Relaxed structures: Cmcm TiSi2(010) on Fm-3m Na2Se(110)

8 cells of TiSi2(010) on 3 of Na2Se(110), with [100] along [001]; the film is strained by +0.2% and −4.4% in the plane and +1.7% along its normal. The learned potential PET-MAD placed the film on the substrate, for up to three pairs of terminations. DFT then relaxed up to 6 Å on each side of the interface, with the rest of the substrate held and the rest of the film rigid, and the same atoms of each slab alone.

The interface (48 Na, 24 Se, 64 Si and 32 Ti atoms), relaxed in r2SCAN+rVV10:
168
Lattice="0 6.7356 0 -14.2883 0 0 0 0 44.8" pbc="T T F"
Na -14.284 1.824 7.007
Na -9.521 1.824 7.007
Na -4.758 1.824 7.007
Se -11.902 3.365 7.014
Se -7.139 3.365 7.014
Se -2.377 3.365 7.014
Na -14.284 4.904 7.014
Na -9.521 4.904 7.014
Na -4.758 4.904 7.014
Se -9.527 0.001 9.254
Se -4.764 0.001 9.254
Se -0.001 0.001 9.254
Na -11.907 1.697 9.343
Na -7.145 1.697 9.343
Na -2.382 1.697 9.343
Na -11.909 5.037 9.339
Na -7.146 5.037 9.339
Na -2.384 5.037 9.339
Na -9.526 1.684 11.704
Na -4.763 1.684 11.704
Na 0 1.684 11.704
Se -11.907 3.368 11.704
Se -7.144 3.368 11.704
Se -2.381 3.368 11.704
Na -9.526 5.052 11.704
Na -4.763 5.052 11.704
Na 0 5.052 11.704
Se -9.526 0 14.086
Se -4.763 0 14.086
Se 0 0 14.086
Na -11.907 1.684 14.086
Na -7.144 1.684 14.086
Na -2.381 1.684 14.086
Na -11.907 5.052 14.086
Na -7.144 5.052 14.086
Na -2.381 5.052 14.086
Na -9.526 1.684 16.467
Na -4.763 1.684 16.467
Na 0 1.684 16.467
Se -11.907 3.368 16.467
Se -7.144 3.368 16.467
Se -2.381 3.368 16.467
Na -9.526 5.052 16.467
Na -4.763 5.052 16.467
Na 0 5.052 16.467
Se -9.526 0 18.849
Se -4.763 0 18.849
Se 0 0 18.849
Na -11.907 1.684 18.849
Na -7.144 1.684 18.849
Na -2.381 1.684 18.849
Na -11.907 5.052 18.849
Na -7.144 5.052 18.849
Na -2.381 5.052 18.849
Na -4.742 1.716 21.157
Na -0.022 1.717 21.157
Se -11.918 3.368 21.236
Se -7.136 3.367 21.236
Se -2.382 3.368 21.192
Na -4.743 5.018 21.156
Na -0.022 5.019 21.157
Na -9.527 1.69 21.324
Na -9.526 5.045 21.325
Se -0.101 0.001 23.438
Se -4.666 6.734 23.436
Na -12.045 1.698 23.608
Na -7.01 1.695 23.608
Na -2.385 1.712 23.57
Na -12.045 5.04 23.607
Na -7.011 5.039 23.608
Na -2.383 5.023 23.57
Se -9.527 0 23.797
Ti -4.222 6.734 26.009
Ti -0.556 6.734 26.011
Ti -11.211 6.734 26.228
Ti -7.856 6.734 26.228
Ti -4.195 3.367 26.287
Ti -0.583 3.366 26.288
Ti -11.331 3.367 26.379
Ti -7.736 3.366 26.378
Si -13.07 1.657 26.619
Si -5.997 1.657 26.617
Si -2.389 1.657 26.591
Si -13.07 5.076 26.618
Si -5.997 5.076 26.618
Si -2.389 5.076 26.591
Si -9.534 1.743 26.664
Si -9.533 4.99 26.662
Si -4.173 1.657 28.22
Si -0.606 1.657 28.221
Si -4.172 5.076 28.22
Si -0.606 5.077 28.22
Si -11.326 1.66 28.303
Si -7.74 1.66 28.302
Si -11.326 5.074 28.302
Si -7.74 5.073 28.303
Ti -2.389 3.366 28.942
Ti -13.12 3.367 28.963
Ti -9.533 3.367 28.981
Ti -5.946 3.367 28.963
Ti -13.119 6.734 28.996
Ti -9.533 6.734 29.033
Ti -5.947 6.734 28.996
Ti -2.389 6.734 28.973
Si -4.172 0 30.949
Si -0.607 0 30.949
Si -11.324 3.368 30.94
Si -7.743 3.367 30.939
Si -4.173 3.367 30.919
Si -0.605 3.367 30.919
Si -11.322 0 30.953
Si -7.745 0 30.953
Si -13.112 1.68 31.003
Si -9.533 1.68 31.017
Si -5.954 1.68 31.002
Si -2.389 1.683 30.992
Si -13.112 5.053 31.003
Si -9.533 5.053 31.017
Si -5.954 5.053 31.002
Si -2.389 5.051 30.992
Ti -11.319 1.684 32.969
Ti -7.747 1.684 32.969
Ti -4.175 1.684 32.969
Ti -0.603 1.684 32.969
Ti -11.319 5.052 32.969
Ti -7.747 5.052 32.969
Ti -4.175 5.052 32.969
Ti -0.603 5.052 32.969
Si -13.107 0 33.632
Si -9.534 0 33.632
Si -5.962 0 33.632
Si -2.39 0 33.632
Si -13.107 3.368 33.632
Si -9.534 3.368 33.632
Si -5.962 3.368 33.632
Si -2.39 3.368 33.632
Si -11.323 3.366 35.219
Si -7.751 3.366 35.219
Si -4.179 3.366 35.219
Si -0.607 3.366 35.219
Si -11.323 6.734 35.219
Si -7.751 6.734 35.219
Si -4.179 6.734 35.219
Si -0.607 6.734 35.219
Ti -13.109 1.681 35.786
Ti -9.537 1.681 35.786
Ti -5.965 1.681 35.786
Ti -2.393 1.681 35.786
Ti -13.109 5.049 35.786
Ti -9.537 5.049 35.786
Ti -5.965 5.049 35.786
Ti -2.393 5.049 35.786
Si -13.109 0 37.848
Si -9.537 0 37.848
Si -5.965 0 37.848
Si -2.393 0 37.848
Si -11.324 1.681 37.821
Si -7.752 1.681 37.821
Si -4.18 1.681 37.821
Si -0.608 1.681 37.821
Si -13.109 3.368 37.848
Si -9.537 3.368 37.848
Si -5.965 3.368 37.848
Si -2.393 3.368 37.848
Si -11.324 5.049 37.821
Si -7.752 5.049 37.821
Si -4.18 5.049 37.821
Si -0.608 5.049 37.821

The strained slab of Cmcm TiSi2(010) alone (64 Si and 32 Ti atoms), relaxed in r2SCAN+rVV10:
96
Lattice="0 6.7356 0 -14.2883 0 0 0 0 25.6" pbc="T T F"
Ti -11.321 0.001 6.989
Ti -7.749 0.001 6.989
Ti -4.177 0.001 6.989
Ti -0.605 0.001 6.989
Ti -11.321 3.368 6.989
Ti -7.749 3.368 6.989
Ti -4.177 3.368 6.989
Ti -0.605 3.369 6.989
Si -9.535 1.684 7.118
Si -2.391 1.684 7.117
Si -13.107 5.052 7.117
Si -5.963 5.052 7.116
Si -13.107 1.685 7.326
Si -5.963 1.685 7.329
Si -9.535 5.052 7.326
Si -2.391 5.052 7.328
Si -11.285 1.685 8.947
Si -7.786 1.685 8.947
Si -4.14 1.685 8.947
Si -0.642 1.685 8.947
Si -11.358 5.052 8.946
Si -7.712 5.052 8.946
Si -4.214 5.052 8.947
Si -0.568 5.052 8.947
Ti -13.107 0.021 9.693
Ti -5.963 0.021 9.693
Ti -13.107 3.348 9.693
Ti -5.963 3.348 9.693
Ti -9.535 3.388 9.693
Ti -2.391 3.388 9.693
Ti -9.535 6.716 9.693
Ti -2.391 6.716 9.693
Si -11.321 0 11.653
Si -7.749 0 11.653
Si -4.177 0 11.653
Si -0.605 0 11.653
Si -13.107 1.684 11.718
Si -9.535 1.684 11.714
Si -5.962 1.684 11.718
Si -2.39 1.684 11.714
Si -11.321 3.368 11.653
Si -7.749 3.368 11.653
Si -4.177 3.368 11.653
Si -0.605 3.368 11.653
Si -13.107 5.052 11.714
Si -9.535 5.052 11.718
Si -5.962 5.052 11.714
Si -2.39 5.052 11.718
Ti -11.32 1.684 13.684
Ti -7.748 1.684 13.684
Ti -4.176 1.684 13.684
Ti -0.604 1.684 13.684
Ti -11.32 5.051 13.684
Ti -7.748 5.051 13.684
Ti -4.176 5.051 13.684
Ti -0.604 5.051 13.684
Si -13.107 0 14.347
Si -9.535 0 14.347
Si -5.963 0 14.347
Si -2.391 0 14.347
Si -13.107 3.367 14.347
Si -9.535 3.367 14.347
Si -5.963 3.367 14.347
Si -2.391 3.367 14.347
Si -11.324 3.366 15.935
Si -7.752 3.366 15.935
Si -4.18 3.366 15.935
Si -0.608 3.366 15.935
Si -11.324 6.734 15.935
Si -7.752 6.734 15.935
Si -4.18 6.734 15.935
Si -0.608 6.734 15.935
Ti -13.11 1.681 16.501
Ti -9.538 1.681 16.501
Ti -5.966 1.681 16.501
Ti -2.394 1.681 16.501
Ti -13.11 5.049 16.501
Ti -9.538 5.049 16.501
Ti -5.966 5.049 16.501
Ti -2.394 5.049 16.501
Si -11.325 1.681 18.536
Si -7.753 1.681 18.536
Si -4.181 1.681 18.536
Si -0.609 1.681 18.536
Si -11.325 5.048 18.536
Si -7.753 5.048 18.536
Si -4.181 5.048 18.536
Si -0.609 5.048 18.536
Si -13.11 0 18.563
Si -9.538 0 18.563
Si -5.966 0 18.563
Si -2.394 0 18.563
Si -13.11 3.367 18.563
Si -9.538 3.367 18.563
Si -5.966 3.367 18.563
Si -2.394 3.367 18.563

The interface (48 Na, 24 Se, 64 Si and 32 Ti atoms), relaxed in r2SCAN+rVV10:
168
Lattice="0 6.7356 0 -14.2883 0 0 0 0 44.8" pbc="T T F"
Na -14.284 1.824 6.786
Na -9.521 1.824 6.786
Na -4.758 1.824 6.786
Se -11.902 3.365 6.793
Se -7.139 3.365 6.793
Se -2.377 3.365 6.793
Na -14.284 4.904 6.793
Na -9.521 4.904 6.793
Na -4.758 4.904 6.793
Se -9.527 0.001 9.033
Se -4.764 0.001 9.033
Se -0.001 0.001 9.033
Na -11.907 1.697 9.122
Na -7.145 1.697 9.122
Na -2.382 1.697 9.122
Na -11.909 5.037 9.118
Na -7.146 5.037 9.118
Na -2.384 5.037 9.118
Na -9.526 1.684 11.483
Na -4.763 1.684 11.483
Na 0 1.684 11.483
Se -11.907 3.368 11.483
Se -7.144 3.368 11.483
Se -2.381 3.368 11.483
Na -9.526 5.052 11.483
Na -4.763 5.052 11.483
Na 0 5.052 11.483
Se -9.526 0 13.865
Se -4.763 0 13.865
Se 0 0 13.865
Na -11.907 1.684 13.865
Na -7.144 1.684 13.865
Na -2.381 1.684 13.865
Na -11.907 5.052 13.865
Na -7.144 5.052 13.865
Na -2.381 5.052 13.865
Na -9.526 1.684 16.246
Na -4.763 1.684 16.246
Na 0 1.684 16.246
Se -11.907 3.368 16.246
Se -7.144 3.368 16.246
Se -2.381 3.368 16.246
Na -9.526 5.052 16.246
Na -4.763 5.052 16.246
Na 0 5.052 16.246
Se -9.526 0 18.628
Se -4.763 0 18.628
Se 0 0 18.628
Na -11.907 1.684 18.628
Na -7.144 1.684 18.628
Na -2.381 1.684 18.628
Na -11.907 5.052 18.628
Na -7.144 5.052 18.628
Na -2.381 5.052 18.628
Na -4.764 1.737 20.903
Na -4.764 4.983 20.895
Na -9.497 1.71 21.002
Na -0.03 1.71 21.002
Se -7.134 3.36 20.994
Se -2.394 3.36 20.994
Na -9.499 5.009 20.997
Na -0.028 5.009 20.997
Se -11.908 3.359 21.069
Se -4.765 6.722 23.11
Se -9.375 6.721 23.31
Se -0.155 6.721 23.311
Na -7.053 1.71 23.413
Na -2.477 1.711 23.413
Na -7.05 4.996 23.408
Na -2.48 4.996 23.408
Na -11.909 1.631 23.503
Na -11.909 5.065 23.51
Si -4.767 6.697 25.552
Si -8.419 6.697 25.659
Si -1.116 6.697 25.66
Si -4.768 3.326 26.029
Si -11.912 3.329 26.056
Si -8.315 3.327 26.092
Si -1.22 3.327 26.092
Si -11.912 6.694 26.354
Ti -6.558 1.623 26.611
Ti -2.977 1.623 26.611
Ti -6.558 5.031 26.609
Ti -2.978 5.031 26.609
Ti -13.7 1.651 26.651
Ti -10.124 1.652 26.651
Ti -13.7 5.002 26.652
Ti -10.123 5.002 26.652
Si -11.912 1.648 28.607
Si -8.331 1.641 28.577
Si -4.768 1.637 28.558
Si -1.204 1.641 28.576
Si -13.699 3.327 28.639
Si -10.124 3.326 28.639
Si -6.55 3.327 28.61
Si -2.985 3.327 28.61
Si -11.912 5.005 28.608
Si -8.331 5.013 28.577
Si -4.768 5.016 28.558
Si -1.204 5.013 28.576
Si -6.552 6.694 28.61
Si -2.983 6.694 28.61
Si -13.705 6.694 28.654
Si -10.119 6.694 28.654
Ti -11.912 3.327 30.628
Ti -8.338 3.327 30.605
Ti -4.768 3.327 30.597
Ti -1.197 3.327 30.605
Ti -11.912 6.695 30.619
Ti -8.333 6.695 30.62
Ti -4.768 6.695 30.605
Ti -1.202 6.695 30.62
Si -13.698 1.644 31.238
Si -10.126 1.644 31.238
Si -6.554 1.644 31.238
Si -2.982 1.644 31.238
Si -13.698 5.011 31.238
Si -10.126 5.011 31.238
Si -6.554 5.011 31.238
Si -2.982 5.011 31.238
Si -11.912 1.641 32.806
Si -8.34 1.641 32.806
Si -4.768 1.641 32.806
Si -1.196 1.641 32.806
Si -11.912 5.009 32.806
Si -8.34 5.009 32.806
Si -4.768 5.009 32.806
Si -1.196 5.009 32.806
Ti -13.697 3.324 33.421
Ti -10.125 3.324 33.421
Ti -6.553 3.324 33.421
Ti -2.981 3.324 33.421
Ti -13.697 6.692 33.421
Ti -10.125 6.692 33.421
Ti -6.553 6.692 33.421
Ti -2.981 6.692 33.421
Si -11.911 3.33 35.407
Si -8.339 3.33 35.407
Si -4.766 3.33 35.407
Si -1.194 3.33 35.407
Si -11.911 6.698 35.407
Si -8.339 6.698 35.407
Si -4.766 6.698 35.407
Si -1.194 6.698 35.407
Si -13.695 1.643 35.463
Si -10.123 1.643 35.463
Si -6.551 1.643 35.463
Si -2.979 1.643 35.463
Si -13.695 5.011 35.463
Si -10.123 5.011 35.463
Si -6.551 5.011 35.463
Si -2.979 5.011 35.463
Ti -11.911 1.645 37.406
Ti -8.338 1.645 37.406
Ti -4.766 1.645 37.406
Ti -1.194 1.645 37.406
Ti -11.911 5.013 37.406
Ti -8.338 5.013 37.406
Ti -4.766 5.013 37.406
Ti -1.194 5.013 37.406
Si -13.696 3.328 38.055
Si -10.124 3.328 38.055
Si -6.552 3.328 38.055
Si -2.98 3.328 38.055
Si -13.696 6.696 38.055
Si -10.124 6.696 38.055
Si -6.552 6.696 38.055
Si -2.98 6.696 38.055

The strained slab of Cmcm TiSi2(010) alone (64 Si and 32 Ti atoms), relaxed in r2SCAN+rVV10:
96
Lattice="0 6.7356 0 -14.2883 0 0 0 0 25.6" pbc="T T F"
Si -11.912 3.321 6.853
Si -8.34 3.321 6.854
Si -4.768 3.321 6.853
Si -1.196 3.321 6.854
Si -11.912 6.689 6.853
Si -8.34 6.689 6.853
Si -4.768 6.689 6.853
Si -1.196 6.689 6.854
Ti -13.698 1.637 7.405
Ti -10.126 1.637 7.406
Ti -6.554 1.637 7.406
Ti -2.982 1.637 7.406
Ti -13.698 5.005 7.406
Ti -10.127 5.005 7.405
Ti -6.554 5.005 7.406
Ti -2.982 5.005 7.406
Si -11.913 1.638 9.363
Si -8.34 1.638 9.363
Si -4.768 1.638 9.363
Si -1.196 1.638 9.363
Si -13.699 3.321 9.411
Si -10.127 3.321 9.411
Si -6.554 3.321 9.411
Si -2.982 3.321 9.411
Si -11.912 5.006 9.363
Si -8.341 5.006 9.363
Si -4.768 5.006 9.363
Si -1.196 5.006 9.363
Si -13.699 6.689 9.411
Si -10.127 6.689 9.411
Si -6.554 6.689 9.411
Si -2.982 6.689 9.411
Ti -11.913 3.323 11.384
Ti -8.341 3.323 11.384
Ti -4.769 3.323 11.384
Ti -1.196 3.323 11.384
Ti -11.913 6.69 11.384
Ti -8.341 6.69 11.384
Ti -4.769 6.69 11.384
Ti -1.196 6.69 11.384
Si -13.699 1.639 12.021
Si -10.127 1.639 12.021
Si -6.555 1.639 12.021
Si -2.983 1.639 12.021
Si -13.699 5.007 12.021
Si -10.127 5.007 12.021
Si -6.555 5.007 12.021
Si -2.983 5.007 12.021
Si -11.913 1.637 13.588
Si -8.341 1.637 13.588
Si -4.769 1.637 13.588
Si -1.197 1.637 13.588
Si -11.913 5.005 13.588
Si -8.341 5.005 13.588
Si -4.769 5.005 13.588
Si -1.197 5.005 13.588
Ti -13.699 3.32 14.204
Ti -10.127 3.32 14.204
Ti -6.554 3.32 14.204
Ti -2.982 3.32 14.204
Ti -13.699 6.688 14.204
Ti -10.127 6.688 14.204
Ti -6.554 6.688 14.204
Ti -2.982 6.688 14.204
Si -13.696 1.639 16.246
Si -10.124 1.639 16.246
Si -6.552 1.639 16.246
Si -2.98 1.639 16.246
Si -11.912 3.325 16.189
Si -8.34 3.325 16.189
Si -4.768 3.325 16.189
Si -1.196 3.325 16.189
Si -13.696 5.006 16.246
Si -10.124 5.006 16.246
Si -6.552 5.006 16.246
Si -2.98 5.006 16.246
Si -11.912 6.693 16.189
Si -8.34 6.693 16.189
Si -4.768 6.693 16.189
Si -1.196 6.693 16.189
Ti -11.912 1.64 18.188
Ti -8.339 1.64 18.188
Ti -4.767 1.64 18.188
Ti -1.195 1.64 18.188
Ti -11.912 5.008 18.188
Ti -8.339 5.008 18.188
Ti -4.767 5.008 18.188
Ti -1.195 5.008 18.188
Si -13.697 3.324 18.837
Si -10.125 3.324 18.837
Si -6.553 3.324 18.837
Si -2.981 3.324 18.837
Si -13.697 6.692 18.837
Si -10.125 6.692 18.837
Si -6.553 6.692 18.837
Si -2.981 6.692 18.837

The interface (48 Na, 24 Se, 64 Si and 32 Ti atoms), relaxed in r2SCAN+rVV10:
168
Lattice="0 6.7356 0 -14.2883 0 0 0 0 44.8" pbc="T T F"
Na -14.284 1.824 6.959
Na -9.521 1.824 6.959
Na -4.758 1.824 6.959
Se -11.902 3.365 6.966
Se -7.139 3.365 6.966
Se -2.377 3.365 6.966
Na -14.284 4.904 6.966
Na -9.521 4.904 6.966
Na -4.758 4.904 6.966
Se -9.527 0.001 9.206
Se -4.764 0.001 9.206
Se -0.001 0.001 9.206
Na -11.907 1.697 9.294
Na -7.145 1.697 9.294
Na -2.382 1.697 9.294
Na -11.909 5.037 9.291
Na -7.146 5.037 9.291
Na -2.384 5.037 9.291
Na -9.526 1.684 11.656
Na -4.763 1.684 11.656
Na 0 1.684 11.656
Se -11.907 3.368 11.656
Se -7.144 3.368 11.656
Se -2.381 3.368 11.656
Na -9.526 5.052 11.656
Na -4.763 5.052 11.656
Na 0 5.052 11.656
Se -9.526 0 14.037
Se -4.763 0 14.037
Se 0 0 14.037
Na -11.907 1.684 14.037
Na -7.144 1.684 14.037
Na -2.381 1.684 14.037
Na -11.907 5.052 14.037
Na -7.144 5.052 14.037
Na -2.381 5.052 14.037
Na -9.526 1.684 16.419
Na -4.763 1.684 16.419
Na 0 1.684 16.419
Se -11.907 3.368 16.419
Se -7.144 3.368 16.419
Se -2.381 3.368 16.419
Na -9.526 5.052 16.419
Na -4.763 5.052 16.419
Na 0 5.052 16.419
Se -9.526 0 18.8
Se -4.763 0 18.8
Se 0 0 18.8
Na -11.907 1.684 18.8
Na -7.144 1.684 18.8
Na -2.381 1.684 18.8
Na -11.907 5.052 18.8
Na -7.144 5.052 18.8
Na -2.381 5.052 18.8
Na -9.517 1.731 21.103
Se -2.373 3.37 21.15
Na -9.517 5.008 21.105
Na -14.254 1.725 21.179
Na -4.782 1.724 21.183
Se -11.92 3.37 21.201
Se -7.114 3.37 21.206
Na -14.255 5.015 21.18
Na -4.782 5.016 21.184
Se -9.511 0.003 23.269
Na -2.366 1.746 23.501
Na -2.365 4.995 23.502
Se -4.672 0.004 23.586
Se -0.05 0.005 23.578
Na -11.747 1.689 23.657
Na -7.271 1.687 23.669
Na -11.75 5.057 23.656
Na -7.271 5.058 23.669
Si -4.145 0.007 25.988
Si -0.513 0.007 25.984
Si -4.12 3.375 26.203
Si -0.541 3.375 26.208
Si -9.474 1.706 26.319
Si -11.235 3.375 26.28
Si -7.71 3.375 26.292
Si -9.474 5.044 26.318
Si -11.284 0.008 26.405
Si -7.664 0.008 26.402
Si -13.052 1.733 26.381
Si -5.894 1.736 26.383
Si -2.33 1.67 26.354
Si -13.052 5.018 26.381
Si -5.894 5.014 26.384
Si -2.33 5.08 26.356
Ti -2.329 3.375 28.337
Ti -13.058 0.007 28.402
Ti -9.471 0.007 28.389
Ti -5.886 0.007 28.397
Ti -2.325 0.007 28.419
Ti -13.038 3.375 28.404
Ti -9.471 3.375 28.416
Ti -5.904 3.375 28.409
Si -11.259 1.684 28.951
Si -7.683 1.684 28.951
Si -4.11 1.686 28.959
Si -0.544 1.688 28.96
Si -11.259 5.066 28.951
Si -7.683 5.067 28.951
Si -4.11 5.064 28.959
Si -0.544 5.062 28.96
Si -13.042 1.691 30.555
Si -9.471 1.695 30.551
Si -5.899 1.691 30.555
Si -2.327 1.688 30.552
Si -13.042 5.059 30.555
Si -9.471 5.055 30.552
Si -5.899 5.059 30.555
Si -2.327 5.062 30.552
Ti -11.257 0.007 31.214
Ti -7.685 0.007 31.214
Ti -4.113 0.007 31.214
Ti -0.541 0.007 31.214
Ti -11.257 3.375 31.214
Ti -7.685 3.375 31.214
Ti -4.113 3.375 31.214
Ti -0.541 3.375 31.214
Si -13.043 0.008 33.201
Si -9.471 0.008 33.201
Si -5.899 0.008 33.201
Si -2.327 0.008 33.201
Si -11.258 1.692 33.22
Si -7.686 1.692 33.22
Si -4.114 1.692 33.22
Si -0.541 1.692 33.22
Si -13.043 3.376 33.201
Si -9.471 3.376 33.201
Si -5.899 3.376 33.201
Si -2.327 3.376 33.201
Si -11.258 5.06 33.22
Si -7.686 5.06 33.22
Si -4.114 5.06 33.22
Si -0.541 5.06 33.22
Ti -13.043 1.69 35.171
Ti -9.471 1.69 35.171
Ti -5.899 1.69 35.171
Ti -2.326 1.69 35.171
Ti -13.043 5.058 35.171
Ti -9.471 5.058 35.171
Ti -5.899 5.058 35.171
Ti -2.326 5.058 35.171
Si -11.258 0.006 35.897
Si -7.686 0.006 35.897
Si -4.114 0.006 35.897
Si -0.542 0.006 35.897
Si -11.258 3.374 35.897
Si -7.686 3.374 35.897
Si -4.114 3.374 35.897
Si -0.542 3.374 35.897
Si -13.046 0.005 37.614
Si -9.474 0.005 37.614
Si -5.902 0.005 37.614
Si -2.33 0.005 37.614
Si -13.046 3.373 37.614
Si -9.474 3.373 37.614
Si -5.902 3.373 37.614
Si -2.33 3.373 37.614
Ti -11.261 1.689 37.864
Ti -7.689 1.689 37.864
Ti -4.117 1.689 37.864
Ti -0.544 1.689 37.864
Ti -11.261 5.057 37.864
Ti -7.689 5.057 37.864
Ti -4.117 5.057 37.864
Ti -0.544 5.057 37.864

The strained slab of Cmcm TiSi2(010) alone (64 Si and 32 Ti atoms), relaxed in r2SCAN+rVV10:
96
Lattice="0 6.7356 0 -14.2883 0 0 0 0 25.6" pbc="T T F"
Si -13.036 1.693 6.932
Si -9.462 1.693 6.931
Si -5.89 1.693 6.932
Si -2.318 1.693 6.932
Si -13.035 5.061 6.932
Si -9.462 5.061 6.933
Si -5.89 5.061 6.932
Si -2.319 5.061 6.933
Si -11.248 0.009 7.063
Si -7.676 0.01 7.063
Si -4.104 0.009 7.063
Si -0.532 0.009 7.063
Si -11.248 3.377 7.064
Si -7.676 3.376 7.063
Si -4.104 3.377 7.063
Si -0.533 3.378 7.063
Ti -13.035 0.009 9.123
Ti -9.462 0.009 9.123
Ti -5.89 0.009 9.123
Ti -2.318 0.009 9.123
Ti -13.034 3.377 9.123
Ti -9.462 3.377 9.123
Ti -5.89 3.377 9.123
Ti -2.318 3.377 9.123
Si -11.248 1.693 9.633
Si -7.676 1.693 9.633
Si -4.104 1.693 9.633
Si -0.532 1.693 9.633
Si -11.248 5.061 9.634
Si -7.676 5.061 9.634
Si -4.104 5.061 9.633
Si -0.532 5.061 9.633
Si -13.033 1.693 11.252
Si -9.461 1.693 11.252
Si -5.889 1.693 11.252
Si -2.317 1.693 11.252
Si -13.034 5.061 11.252
Si -9.461 5.061 11.252
Si -5.889 5.061 11.252
Si -2.317 5.061 11.252
Ti -11.247 0.009 11.912
Ti -7.675 0.009 11.912
Ti -4.103 0.009 11.912
Ti -0.531 0.009 11.912
Ti -11.247 3.377 11.912
Ti -7.675 3.377 11.912
Ti -4.103 3.377 11.912
Ti -0.531 3.377 11.912
Si -13.033 0.01 13.899
Si -9.461 0.01 13.899
Si -5.889 0.01 13.899
Si -2.317 0.01 13.899
Si -11.248 1.694 13.918
Si -7.676 1.694 13.918
Si -4.104 1.694 13.918
Si -0.532 1.694 13.918
Si -13.033 3.378 13.899
Si -9.461 3.378 13.899
Si -5.889 3.378 13.899
Si -2.317 3.378 13.899
Si -11.248 5.062 13.918
Si -7.676 5.062 13.918
Si -4.104 5.062 13.918
Si -0.532 5.062 13.918
Ti -13.033 1.692 15.869
Ti -9.461 1.692 15.869
Ti -5.889 1.692 15.869
Ti -2.317 1.692 15.869
Ti -13.033 5.06 15.869
Ti -9.461 5.06 15.869
Ti -5.889 5.06 15.869
Ti -2.317 5.06 15.869
Si -11.248 0.008 16.595
Si -7.676 0.008 16.595
Si -4.104 0.008 16.595
Si -0.532 0.008 16.595
Si -11.248 3.376 16.595
Si -7.676 3.376 16.595
Si -4.104 3.376 16.595
Si -0.532 3.376 16.595
Si -13.037 0.008 18.312
Si -9.465 0.008 18.312
Si -5.893 0.008 18.312
Si -2.321 0.008 18.312
Si -13.037 3.375 18.312
Si -9.465 3.375 18.312
Si -5.893 3.375 18.312
Si -2.321 3.375 18.312
Ti -11.251 1.692 18.562
Ti -7.679 1.692 18.562
Ti -4.107 1.692 18.562
Ti -0.535 1.692 18.562
Ti -11.251 5.059 18.562
Ti -7.679 5.059 18.562
Ti -4.107 5.059 18.562
Ti -0.535 5.059 18.562
